Relaxed structures: Fd-3m La2Hf2O7(110) on Fm-3m K2Se(110)

1 cell of La2Hf2O7(110) on 2 of K2Se(110), with [1-10] along [001]; the film is strained by +0.6% and +0.6% in the plane and −0.3% along its normal. The learned potential PET-MAD placed the film on the substrate, for up to three pairs of terminations. DFT then relaxed up to 6 Å on each side of the interface, with the rest of the substrate held and the rest of the film rigid, and the same atoms of each slab alone.

The interface (20 Hf, 28 K, 20 La, 70 O and 14 Se atoms), relaxed in r2SCAN+rVV10:
152
Lattice="0 7.6361 0 -10.7991 0 0 0 0 51.2" pbc="T T F"
K -8.104 1.771 6.722
K -2.705 1.771 6.722
K -8.104 5.866 6.719
K -2.704 5.866 6.719
Se -5.407 7.634 6.86
Se -0.007 7.634 6.86
Se -8.107 3.818 9.317
Se -2.707 3.818 9.317
K -5.404 1.921 9.432
K -0.004 1.921 9.432
K -5.403 5.715 9.436
K -0.004 5.715 9.436
Se -5.4 0 12.083
Se 0 0 12.083
K -8.099 1.909 12.083
K -2.7 1.909 12.083
K -8.099 5.727 12.083
K -2.7 5.727 12.083
K -5.4 1.909 14.783
K 0 1.909 14.783
Se -8.099 3.818 14.783
Se -2.7 3.818 14.783
K -5.4 5.727 14.783
K 0 5.727 14.783
Se -5.4 0 17.483
Se 0 0 17.483
K -8.099 1.909 17.483
K -2.7 1.909 17.483
K -8.099 5.727 17.483
K -2.7 5.727 17.483
K -10.77 1.988 20.068
K -10.769 5.649 20.069
K -5.421 1.893 20.209
Se -2.706 3.818 20.201
K -5.421 5.744 20.209
Se -8.079 3.818 20.297
Se -10.666 0.001 22.49
Se -5.429 0 22.872
K -2.74 1.844 22.87
K -2.74 5.795 22.87
K -8.025 1.924 23.091
K -8.026 5.714 23.094
O -1.568 2.211 25.199
O -1.569 5.433 25.199
La -0.012 0.006 25.383
Hf -0.381 3.823 25.567
O -9.625 2.342 25.705
O -9.626 5.303 25.706
O -8.893 0.005 27.012
La -2.926 1.889 27.219
La -2.926 5.757 27.218
O -4.446 0.005 27.301
O -1.402 0.005 27.266
O -7.582 3.823 27.289
O -4.142 3.823 27.284
Hf -8.486 1.995 27.373
O -1.032 3.822 27.377
Hf -8.486 5.651 27.372
O -6.968 1.551 28.699
O -6.969 6.095 28.699
O -9.742 2.212 28.852
O -9.742 5.435 28.852
Hf -5.554 0.005 29.007
La -5.658 3.823 28.954
La -0.395 0.005 29.294
Hf -0.307 3.823 29.299
O -4.329 1.589 29.546
O -1.597 2.262 29.547
O -1.597 5.385 29.546
O -4.329 6.055 29.544
O -6.494 0.005 31.03
O -6.96 3.824 31.015
O -9.656 0.005 31.072
O -2.091 0.005 31.066
La -8.251 1.882 31.08
Hf -2.996 1.926 31.075
O -10.127 3.824 31.075
O -3.772 3.823 31.119
Hf -2.996 5.72 31.073
La -8.251 5.765 31.079
O -4.298 1.571 32.618
O -1.59 2.256 32.616
O -1.594 5.386 32.618
O -4.295 6.079 32.616
Hf -5.643 0.005 32.957
La -0.245 0.006 32.956
La -5.644 3.824 32.957
Hf -0.245 3.824 32.957
O -6.992 1.57 33.297
O -9.694 2.259 33.296
O -9.697 5.389 33.298
O -6.99 6.077 33.3
O -4.774 0.002 34.849
O -1.6 0.004 34.849
Hf -8.343 1.915 34.849
La -2.944 1.914 34.849
O -7.482 3.823 34.847
O -4.288 3.823 34.849
O -1.114 3.822 34.85
Hf -8.345 5.733 34.85
La -2.944 5.732 34.849
O -9.204 0.006 34.852
O -6.994 1.568 36.402
O -9.694 2.26 36.4
O -9.697 5.389 36.402
O -6.99 6.074 36.401
Hf -5.645 0.006 36.741
La -0.244 0.006 36.741
La -5.644 3.824 36.74
Hf -0.243 3.823 36.742
O -4.298 1.571 37.082
O -1.59 2.259 37.084
O -1.593 5.388 37.081
O -4.294 6.077 37.08
O -9.688 0.005 38.633
O -6.513 0.004 38.634
O -2.082 0.005 38.632
La -8.344 1.914 38.633
Hf -2.945 1.915 38.634
O -10.174 3.82 38.633
O -6.999 3.822 38.633
O -3.804 3.824 38.636
La -8.343 5.732 38.633
Hf -2.944 5.733 38.633
O -4.297 1.57 40.154
O -1.574 2.238 40.16
O -1.574 5.408 40.161
O -4.301 6.076 40.15
La -0.386 0.005 40.423
Hf -0.321 3.824 40.439
Hf -5.568 0.005 40.65
La -5.638 3.829 40.688
O -9.735 2.233 40.819
O -9.735 5.415 40.818
O -6.968 1.546 40.994
O -6.968 6.102 40.997
Hf -8.499 2.006 42.321
O -1.096 3.817 42.331
Hf -8.503 5.643 42.324
O -4.464 0.003 42.411
O -7.594 3.825 42.367
O -4.147 3.823 42.378
O -1.357 0.005 42.456
La -2.955 1.889 42.499
La -2.955 5.758 42.51
O -9.005 0.007 42.631
O -9.688 2.338 43.924
O -9.689 5.298 43.923
Hf -0.411 3.824 44.141
La -0.079 0.026 44.266
O -1.522 2.121 44.474
O -1.535 5.507 44.477

The strained slab of Fd-3m La2Hf2O7(110) alone (20 Hf, 20 La and 70 O atoms), relaxed in r2SCAN+rVV10:
110
Lattice="0 7.6361 0 -10.7991 0 0 0 0 33.6" pbc="T T F"
O -1.495 2.126 7.173
O -1.497 5.519 7.172
La -0.057 0.008 7.378
Hf -0.382 3.824 7.506
O -9.666 2.339 7.711
O -9.666 5.307 7.71
O -8.992 0.006 9.003
La -2.902 1.9 9.145
La -2.901 5.746 9.144
O -4.435 0.006 9.211
O -1.352 0.006 9.199
O -4.127 3.823 9.224
Hf -8.505 2 9.329
O -7.601 3.824 9.277
O -1.056 3.823 9.315
Hf -8.506 5.648 9.328
O -6.959 1.537 10.624
O -6.96 6.11 10.624
O -9.739 2.217 10.827
O -9.739 5.431 10.826
Hf -5.542 0.005 10.936
La -5.656 3.824 10.887
Hf -0.309 3.824 11.243
La -0.373 0.006 11.25
O -4.319 1.589 11.478
O -1.594 2.258 11.487
O -1.594 5.391 11.485
O -4.319 6.058 11.477
O -9.645 0.006 13.022
O -6.483 0.005 12.967
O -2.084 0.006 13.011
La -8.244 1.883 13.024
Hf -2.994 1.926 13.015
O -10.134 3.826 13.021
O -6.952 3.825 12.953
Hf -2.994 5.722 13.013
La -8.245 5.764 13.023
O -3.767 3.824 13.06
O -4.295 1.572 14.56
O -1.588 2.257 14.558
O -1.592 5.387 14.56
O -4.292 6.08 14.558
Hf -5.64 0.006 14.899
La -0.242 0.007 14.898
La -5.641 3.825 14.899
Hf -0.243 3.825 14.899
O -6.99 1.571 15.239
O -9.691 2.26 15.238
O -9.695 5.39 15.239
O -6.987 6.078 15.242
O -9.201 0.007 16.794
O -4.772 0.003 16.791
O -1.597 0.005 16.791
Hf -8.341 1.916 16.79
La -2.941 1.915 16.791
O -7.479 3.824 16.789
O -4.286 3.824 16.791
O -1.111 3.823 16.791
Hf -8.342 5.734 16.791
La -2.942 5.733 16.791
O -6.992 1.569 18.344
O -9.692 2.261 18.342
O -9.695 5.39 18.344
O -6.987 6.075 18.342
Hf -5.642 0.007 18.683
La -0.241 0.007 18.683
La -5.642 3.825 18.682
Hf -0.241 3.824 18.683
O -4.295 1.572 19.023
O -1.587 2.26 19.026
O -1.59 5.389 19.023
O -4.292 6.078 19.022
O -9.685 0.006 20.575
O -6.511 0.005 20.576
O -2.079 0.006 20.573
La -8.341 1.915 20.575
Hf -2.943 1.916 20.576
O -10.171 3.821 20.575
O -6.997 3.823 20.575
O -3.801 3.825 20.578
La -8.341 5.733 20.575
Hf -2.941 5.734 20.575
O -4.295 1.571 22.095
O -1.572 2.239 22.102
O -1.572 5.409 22.103
O -4.299 6.077 22.092
La -0.384 0.006 22.365
Hf -0.319 3.825 22.38
Hf -5.565 0.006 22.592
La -5.635 3.83 22.63
O -9.732 2.234 22.761
O -9.733 5.416 22.759
O -6.965 1.547 22.935
O -6.965 6.103 22.939
Hf -8.497 2.006 24.263
O -7.592 3.826 24.309
O -4.144 3.824 24.32
O -1.093 3.818 24.273
Hf -8.501 5.644 24.266
O -4.461 0.004 24.352
O -1.354 0.006 24.398
La -2.953 1.89 24.441
La -2.952 5.759 24.452
O -9.002 0.008 24.573
O -9.685 2.339 25.866
O -9.687 5.299 25.864
Hf -0.409 3.825 26.083
La -0.077 0.027 26.208
O -1.519 2.122 26.416
O -1.533 5.508 26.418
